Relaxed structures from a DFT study of O on As's site at the Ga core of the 90° Shockley partial in GaAs (F-43m)

They can include metastable forms and reference structures, such as a clean host or a free molecule. Learned potentials proposed many of the starting structures, and made any amorphous part.

The defect in the dipole's cell (As287Ga288O, net moment 1 μB), relaxed in r2SCAN:
576
Lattice="19.6274 -19.6999 0.0151 21.968 19.6999 -0.0305 0 0 16.0337" pbc="T T T"
As 15.685 -13.539 0.017
As 22.628 -13.533 0.007
Ga 18.006 -12.712 0.015
Ga 24.907 -12.665 0.004
As 10.985 -10.26 0.031
As 17.973 -10.253 0.016
As 24.879 -10.222 0.003
Ga 13.322 -9.429 0.013
Ga 20.291 -9.433 0.01
As 13.362 -6.963 0.008
As 20.326 -6.974 0.012
As 27.203 -6.975 0.001
Ga 29.509 -6.193 0.02
Ga 8.653 -6.058 0.027
Ga 15.705 -6.146 0.018
Ga 22.641 -6.146 0.006
As 36.239 -3.794 -0.01
As 15.823 -3.69 0.021
As 22.759 -3.687 0.004
As 29.565 -3.735 0.013
As 8.643 -3.581 0.025
Ga 3.838 -2.865 0.017
Ga 18.175 -2.873 0.011
Ga 25.078 -2.858 -0.004
As 18.478 -0.425 0.023
Ga 1.13 0.42 0.019
Ga 20.808 0.419 -0.001
Ga 13.716 0.559 0.047
As 35.45 2.823 0.006
As 21.114 2.868 -0.002
Ga 16.557 3.699 -0.006
Ga 23.449 3.709 -0.004
Ga 37.764 3.705 -0.01
Ga 9.908 3.814 -0.004
As 16.674 6.147 0.001
As 30.598 6.102 0.034
As 23.573 6.165 -0.001
Ga 18.971 6.968 -0.003
Ga 25.906 6.984 0.005
Ga 32.939 6.953 0.005
As 12.138 9.423 -0.012
As 19.014 9.421 0.003
As 25.958 9.448 0.002
Ga 14.433 10.209 0.028
Ga 21.313 10.256 -0.004
Ga 28.288 10.282 0.017
As 21.288 12.714 -0.007
As 28.293 12.755 0.002
Ga 16.696 13.464 -0.007
Ga 23.594 13.542 -0.009
As 23.496 15.999 -0.02
Ga 18.862 16.797 -0.018
Ga 11.034 -2.735 0.13
As 3.479 -0.412 0.064
Ga 30.581 3.618 0.087
As 14.411 12.648 0.07
Ga 31.878 -3.013 0.217
Ga 11.373 -0.301 0.214
As 32.436 -0.624 0.725
As 34.731 -0.617 1.742
As 28.785 -0.471 1.949
Ga 24.302 0.429 1.935
As 10.899 2.697 1.887
As 16.992 -16.82 2.013
Ga 19.297 -15.985 2.013
As 19.175 -13.534 2.015
As 26.054 -13.489 1.992
Ga 14.476 -12.755 2.023
Ga 21.48 -12.711 2.009
As 14.471 -10.277 2.026
As 21.442 -10.257 2.01
As 28.306 -10.236 1.994
Ga 30.619 -9.499 2.002
Ga 9.816 -9.401 2.038
Ga 16.803 -9.439 2.024
Ga 23.742 -9.423 2.009
As 30.61 -7.072 2.009
As 16.844 -6.972 2.033
As 23.77 -6.972 2.008
As 9.84 -6.916 2.031
Ga 19.178 -6.153 2.019
Ga 26.074 -6.165 2.003
Ga 12.212 -6.145 2.028
As 5.075 -3.651 2.023
As 12.292 -3.71 2.027
As 19.299 -3.693 2.025
As 26.165 -3.709 2
Ga 35.114 -3.036 2.009
Ga 21.632 -2.858 2.005
Ga 28.47 -2.928 2.014
Ga 7.417 -2.789 2.034
Ga 14.653 -2.838 2.013
As 14.958 -0.384 1.992
As 21.943 -0.409 1.989
As 7.211 -0.309 2.038
Ga 4.753 0.436 2.003
Ga 17.315 0.398 2.01
Ga 39.291 0.429 1.971
As 17.654 2.849 1.997
As 4.257 2.873 1.988
As 24.616 2.874 1.988
Ga 34.157 3.569 2.011
Ga 13.062 3.738 1.965
Ga 19.97 3.684 1.997
Ga 26.993 3.669 1.998
Ga 6.5 3.769 1.958
As 20.104 6.143 2
As 27.078 6.138 2.002
As 34.102 6.068 2
As 13.237 6.179 1.994
Ga 29.429 6.939 2.044
Ga 8.711 7.036 1.955
Ga 15.536 6.95 2.004
Ga 22.416 6.982 2.001
As 15.571 9.396 2.023
As 22.47 9.443 2.001
As 29.462 9.425 2.02
Ga 17.86 10.226 2.007
Ga 24.788 10.275 2.002
As 17.836 12.678 2.007
As 24.781 12.739 1.996
Ga 20.122 13.517 1.997
Ga 27.105 13.582 2.001
As 20.02 15.973 1.984
Ga 22.304 16.813 1.98
As 21.982 19.27 1.979
Ga 32.896 -6.3 2.116
As 31.705 2.771 2.14
As 32.86 -3.869 2.241
Ga 31.032 0.398 2.452
As 11.47 -0.357 3.51
Ga 9.924 3.815 3.813
As 38.09 -0.433 3.911
Ga 27.635 0.407 3.903
Ga 35.704 0.413 3.88
As 14.22 2.863 3.947
As 20.456 -16.827 4.011
Ga 22.745 -15.993 4.009
As 15.68 -13.551 4.023
As 22.626 -13.542 4.01
Ga 18.002 -12.722 4.017
Ga 24.913 -12.709 4.003
As 10.983 -10.275 4.037
As 17.975 -10.264 4.021
As 24.867 -10.264 4.009
Ga 27.161 -9.464 4.002
Ga 13.319 -9.433 4.042
Ga 20.292 -9.44 4.014
As 20.329 -6.983 4.016
As 27.16 -7.032 4.008
Ga 29.471 -6.328 4.012
Ga 15.687 -6.117 4.038
Ga 22.639 -6.147 4.009
Ga 8.676 -6.033 4.037
As 29.463 -3.913 4.002
As 36.248 -3.77 4.032
As 22.756 -3.693 4.005
As 8.703 -3.535 4.035
Ga 3.824 -2.875 4.011
Ga 18.147 -2.855 4.027
Ga 25.069 -2.87 3.999
Ga 11.166 -2.747 4.009
As 3.526 -0.414 3.965
As 18.419 -0.405 4.041
As 25.332 -0.417 3.972
Ga 1.182 0.422 3.971
Ga 13.816 0.411 4.014
Ga 20.793 0.418 4.004
As 28.137 2.829 4.025
As 21.114 2.866 3.996
As 35.42 2.854 3.998
As 7.626 3.024 3.981
Ga 16.526 3.667 3.995
Ga 23.454 3.698 3.992
Ga 37.761 3.693 3.979
As 16.656 6.125 4.008
As 9.844 6.243 3.95
As 23.577 6.159 3.999
Ga 32.938 6.935 4.015
Ga 12.134 7.015 3.989
Ga 18.958 6.952 4.003
Ga 25.91 6.982 4.003
As 12.131 9.444 4.006
As 19.007 9.407 4.006
As 25.963 9.451 4.003
Ga 14.44 10.191 4.035
Ga 21.306 10.248 4.005
Ga 28.296 10.29 4.015
As 21.284 12.706 4
As 28.308 12.771 4.005
Ga 16.695 13.479 4.018
Ga 23.588 13.535 3.996
As 23.487 15.992 3.985
Ga 18.864 16.814 3.98
As 13.35 -6.963 4.05
As 15.778 -3.647 4.052
Ga 30.563 3.608 4.135
As 30.591 6.092 4.077
As 14.428 12.621 4.078
Ga 31.673 -3.04 4.245
Ga 8.089 0.631 4.176
As 31.153 -0.637 4.772
Ga 10.484 0.587 5.504
As 28.847 -0.617 5.761
As 34.784 -0.483 5.927
Ga 39.278 0.416 5.918
As 10.912 2.969 5.89
As 22.014 19.285 5.941
As 16.97 -16.831 6.014
Ga 19.282 -16.001 6.013
As 19.166 -13.546 6.021
As 26.048 -13.499 6.016
Ga 14.515 -12.722 6.035
Ga 21.472 -12.723 6.015
As 14.496 -10.262 6.038
As 21.434 -10.267 6.018
As 28.309 -10.251 6.004
Ga 30.613 -9.482 6.027
Ga 9.818 -9.409 6.041
Ga 16.821 -9.431 6.025
Ga 23.732 -9.433 6.008
As 30.608 -7.051 6.038
As 16.861 -6.97 6.024
As 23.756 -6.984 6.013
As 9.83 -6.921 6.044
Ga 19.19 -6.152 6.019
Ga 26.06 -6.191 6.011
Ga 12.178 -6.081 6.047
As 5.019 -3.701 6.02
As 19.313 -3.696 6.014
As 26.127 -3.746 6.011
Ga 28.427 -3.021 5.986
Ga 7.339 -2.851 6.009
Ga 21.643 -2.859 6.009
Ga 35.088 -2.947 6.019
As 6.849 -0.413 6.032
As 21.939 -0.41 5.998
Ga 4.538 0.426 6.007
Ga 24.269 0.44 5.988
As 4.25 2.881 6
As 17.653 2.855 6.004
As 24.596 2.883 6.004
Ga 13.22 3.719 5.977
Ga 19.976 3.68 6
Ga 26.958 3.696 6
Ga 34.236 3.684 6.041
Ga 6.513 3.759 6.006
As 20.104 6.141 6.007
As 34.156 6.145 6.018
As 13.246 6.168 5.99
As 27.065 6.156 6.015
Ga 8.71 7.01 5.964
Ga 15.545 6.956 6.017
Ga 22.417 6.972 6.004
As 15.574 9.399 6.038
As 22.465 9.431 6.007
As 29.454 9.441 6.028
Ga 17.868 10.218 6.011
Ga 24.782 10.254 6.007
As 17.848 12.666 6.01
As 24.76 12.715 6.002
Ga 20.127 13.528 6.002
Ga 27.078 13.541 6.003
As 20.025 15.987 5.988
Ga 22.311 16.824 5.986
Ga 32.904 -6.291 6.092
As 12.226 -3.598 6.065
Ga 14.619 -2.784 6.071
Ga 17.232 0.413 6.051
Ga 29.412 6.966 6.053
As 32.874 -3.856 6.173
As 14.81 -0.324 6.156
As 31.906 2.822 6.154
Ga 32.555 0.442 6.46
As 10.195 -0.407 7.753
As 25.485 -0.413 7.93
Ga 27.883 0.422 7.895
Ga 35.946 0.387 7.879
Ga 9.868 3.782 7.935
As 20.439 -16.829 8.018
Ga 22.726 -15.993 8.013
As 15.688 -13.547 8.038
As 22.625 -13.536 8.017
Ga 18.008 -12.717 8.029
Ga 24.902 -12.665 8.001
As 17.976 -10.258 8.03
As 24.878 -10.222 8.01
Ga 13.318 -9.427 8.038
Ga 20.293 -9.435 8.024
Ga 27.181 -9.42 8.001
As 13.359 -6.954 8.029
As 20.33 -6.976 8.025
As 27.202 -6.974 8.016
Ga 29.509 -6.194 8.034
Ga 8.604 -6.131 8.049
Ga 15.705 -6.143 8.027
Ga 22.642 -6.143 8.018
As 36.241 -3.794 8.006
As 15.824 -3.685 8.019
As 22.762 -3.684 8.015
As 29.566 -3.735 8.029
Ga 3.83 -2.871 8.033
Ga 18.18 -2.868 8.02
Ga 25.08 -2.855 8.009
Ga 10.837 -2.809 7.973
As 3.496 -0.414 8.05
As 18.481 -0.42 7.994
As 38.249 -0.439 7.958
Ga 1.142 0.415 8.013
Ga 20.811 0.421 7.988
As 35.451 2.82 8.022
As 7.623 2.894 7.997
As 21.116 2.869 8.007
As 28.173 2.859 7.982
As 14.332 2.991 8.014
Ga 16.617 3.742 8.017
Ga 23.45 3.706 8.007
Ga 37.767 3.699 8.007
As 9.836 6.216 7.966
As 16.698 6.18 8.022
As 23.569 6.161 8.014
Ga 12.136 6.986 7.993
Ga 18.992 6.986 8.015
Ga 25.901 6.973 8.02
Ga 32.938 6.951 8.024
As 12.133 9.417 8.004
As 19.021 9.435 8.02
As 25.945 9.434 8.018
Ga 14.431 10.206 8.042
Ga 21.319 10.262 8.012
Ga 28.272 10.255 8.033
As 21.289 12.719 8.009
As 28.253 12.719 8.02
Ga 16.696 13.463 8.008
Ga 23.593 13.542 8.008
As 23.491 15.998 7.997
Ga 18.866 16.797 7.997
As 10.983 -10.262 8.051
As 8.517 -3.672 8.05
Ga 7.906 0.422 8.061
Ga 30.579 3.617 8.103
As 30.597 6.102 8.052
As 14.41 12.646 8.086
Ga 31.879 -3.013 8.233
Ga 13.842 0.609 8.304
As 32.438 -0.624 8.744
Ga 11.628 0.617 9.442
As 34.736 -0.617 9.758
As 12.246 -3.563 9.944
Ga 24.309 0.431 9.942
As 10.952 2.954 9.933
As 16.993 -16.825 10.029
Ga 19.295 -15.989 10.028
As 19.176 -13.537 10.03
As 26.036 -13.478 9.992
Ga 14.477 -12.755 10.041
Ga 21.479 -12.712 10.022
As 14.474 -10.275 10.042
As 21.443 -10.257 10.025
As 28.302 -10.234 10.001
Ga 30.616 -9.497 10.016
Ga 16.808 -9.442 10.036
Ga 23.74 -9.419 10.018
As 30.609 -7.071 10.024
As 16.849 -6.975 10.039
As 23.769 -6.968 10.021
As 9.838 -6.903 10.05
Ga 19.182 -6.155 10.03
Ga 26.074 -6.162 10.018
Ga 12.189 -6.052 10
As 19.308 -3.694 10.029
As 26.164 -3.706 10.015
Ga 35.115 -3.037 10.026
Ga 21.64 -2.855 10.016
Ga 28.47 -2.927 10.029
Ga 14.689 -2.821 10.013
As 28.781 -0.469 9.964
As 21.954 -0.406 9.985
Ga 17.478 0.406 10.044
Ga 39.3 0.425 9.983
As 4.229 2.876 10.005
As 17.7 2.864 10.019
As 24.619 2.877 10.002
Ga 34.158 3.568 10.028
Ga 20.002 3.696 10.019
Ga 26.995 3.672 10.015
Ga 6.468 3.787 9.958
Ga 13.202 3.827 9.993
As 27.08 6.14 10.019
As 34.102 6.068 10.018
As 13.264 6.245 10.019
As 20.118 6.152 10.019
Ga 8.694 7.039 9.954
Ga 15.57 6.985 10.027
Ga 22.426 6.986 10.02
As 15.582 9.422 10.043
As 22.471 9.444 10.019
As 29.464 9.429 10.038
Ga 17.873 10.241 10.026
Ga 24.787 10.269 10.022
As 17.841 12.689 10.025
As 24.769 12.731 10.017
Ga 20.127 13.524 10.016
Ga 27.088 13.564 10.027
As 20.023 15.978 10.003
Ga 22.307 16.815 10.001
As 21.996 19.274 9.988
Ga 9.821 -9.395 10.059
Ga 32.896 -6.3 10.133
As 5.038 -3.673 10.051
Ga 7.36 -2.804 10.094
As 15.187 -0.408 10.069
Ga 4.644 0.43 10.063
Ga 29.431 6.942 10.062
As 7.013 -0.345 10.179
As 31.704 2.772 10.157
As 32.861 -3.868 10.258
Ga 31.029 0.398 10.468
As 11.706 -0.338 11.805
As 38.097 -0.431 11.928
Ga 27.632 0.409 11.92
Ga 35.709 0.413 11.896
Ga 9.828 3.861 11.933
As 20.443 -16.826 12.033
Ga 22.73 -15.989 12.031
As 15.683 -13.551 12.038
As 22.62 -13.538 12.028
Ga 18.005 -12.721 12.034
Ga 24.901 -12.693 12.011
As 17.976 -10.263 12.036
As 24.862 -10.252 12.019
Ga 27.16 -9.462 12.015
Ga 13.312 -9.398 12.037
Ga 20.294 -9.439 12.03
As 20.329 -6.981 12.032
As 27.159 -7.03 12.023
As 13.337 -6.912 12.028
Ga 29.47 -6.327 12.029
Ga 15.693 -6.127 12.043
Ga 22.64 -6.146 12.026
As 29.462 -3.912 12.018
As 36.248 -3.767 12.05
As 15.799 -3.665 12.047
As 22.755 -3.69 12.022
Ga 3.814 -2.875 12.049
Ga 18.17 -2.86 12.034
Ga 25.069 -2.867 12.016
Ga 11.206 -2.749 12.021
As 3.472 -0.418 12.033
As 25.327 -0.414 11.99
Ga 1.149 0.421 12.012
Ga 20.869 0.42 12.029
As 28.137 2.831 12.043
As 14.272 2.864 11.972
As 21.136 2.873 12.021
As 35.422 2.854 12.015
As 7.543 3.051 11.981
Ga 16.565 3.68 12.015
Ga 23.468 3.705 12.014
Ga 37.763 3.693 11.997
As 16.673 6.137 12.028
As 23.586 6.166 12.019
As 9.832 6.281 11.954
Ga 32.94 6.941 12.032
Ga 12.132 7.034 12.017
Ga 18.972 6.96 12.022
Ga 25.918 6.989 12.022
As 19.012 9.413 12.025
As 12.129 9.459 12.025
As 25.97 9.458 12.022
Ga 21.31 10.251 12.024
Ga 28.303 10.3 12.034
As 21.283 12.707 12.02
As 28.317 12.784 12.026
Ga 16.696 13.482 12.037
Ga 23.586 13.533 12.02
As 23.48 15.989 12.01
Ga 18.865 16.816 11.999
As 10.986 -10.266 12.055
Ga 8.686 -6.007 12.059
As 8.718 -3.498 12.062
As 18.533 -0.417 12.07
Ga 14.044 0.386 12.062
As 30.593 6.097 12.095
Ga 14.441 10.198 12.055
As 14.429 12.627 12.096
Ga 8.013 0.659 12.222
Ga 30.563 3.611 12.152
Ga 31.672 -3.039 12.261
As 31.15 -0.636 12.788
Ga 10.157 0.78 13.385
As 28.844 -0.617 13.779
As 34.786 -0.48 13.942
Ga 39.267 0.417 13.946
As 10.907 3.04 13.931
As 16.969 -16.829 14.036
Ga 19.28 -15.997 14.037
As 19.166 -13.542 14.041
As 26.034 -13.456 14.029
Ga 14.514 -12.711 14.043
Ga 21.473 -12.719 14.036
As 21.434 -10.264 14.038
As 14.491 -10.246 14.036
As 28.308 -10.238 14.021
Ga 30.612 -9.474 14.049
Ga 16.821 -9.428 14.041
Ga 23.733 -9.434 14.029
As 16.857 -6.97 14.041
As 23.755 -6.985 14.032
Ga 19.188 -6.153 14.037
Ga 26.06 -6.192 14.029
As 5.046 -3.687 14.045
As 19.312 -3.697 14.036
As 26.125 -3.747 14.029
Ga 28.425 -3.021 14.004
Ga 21.644 -2.86 14.031
Ga 35.088 -2.944 14.036
As 21.957 -0.412 14.044
Ga 24.281 0.441 14.02
As 4.237 2.887 14.02
As 17.67 2.857 14.028
As 24.603 2.886 14.028
Ga 13.214 3.737 13.968
Ga 19.987 3.686 14.023
Ga 26.962 3.701 14.021
Ga 6.476 3.817 14.008
As 20.111 6.145 14.027
As 34.157 6.147 14.033
As 13.249 6.183 14.004
As 27.071 6.162 14.034
Ga 8.707 7.026 13.988
Ga 15.547 6.962 14.032
Ga 22.423 6.977 14.024
As 22.47 9.436 14.026
As 29.461 9.452 14.047
Ga 17.87 10.22 14.029
Ga 24.788 10.262 14.027
As 17.848 12.667 14.029
As 24.77 12.722 14.022
Ga 20.126 13.528 14.022
Ga 27.09 13.556 14.027
As 20.021 15.987 14.009
Ga 22.305 16.824 14.01
As 21.996 19.285 13.981
Ga 9.824 -9.392 14.059
As 30.607 -7.044 14.056
As 9.849 -6.899 14.058
Ga 32.905 -6.287 14.111
Ga 12.198 -6.055 14.055
As 12.257 -3.578 14.105
Ga 7.367 -2.803 14.057
Ga 14.658 -2.819 14.069
As 6.796 -0.389 14.075
Ga 4.507 0.427 14.069
Ga 17.353 0.409 14.063
Ga 34.238 3.686 14.057
Ga 29.417 6.974 14.072
As 15.576 9.404 14.056
As 32.874 -3.853 14.19
As 14.995 -0.373 14.152
As 31.907 2.823 14.171
Ga 32.555 0.443 14.475
O 9.839 0.273 15.275
Ga 27.885 0.421 15.916
Ga 35.94 0.389 15.899
Ga 8.061 0.584 15.905
As 20.444 -16.823 16.043
Ga 22.735 -15.989 16.038
Ga 27.183 -9.422 16.026
As 25.489 -0.416 15.959
As 38.24 -0.438 15.983
As 28.175 2.858 16.002
As 7.628 2.998 15.98
As 14.252 2.952 16.018
As 9.84 6.243 15.988
Ga 12.137 6.993 16.016
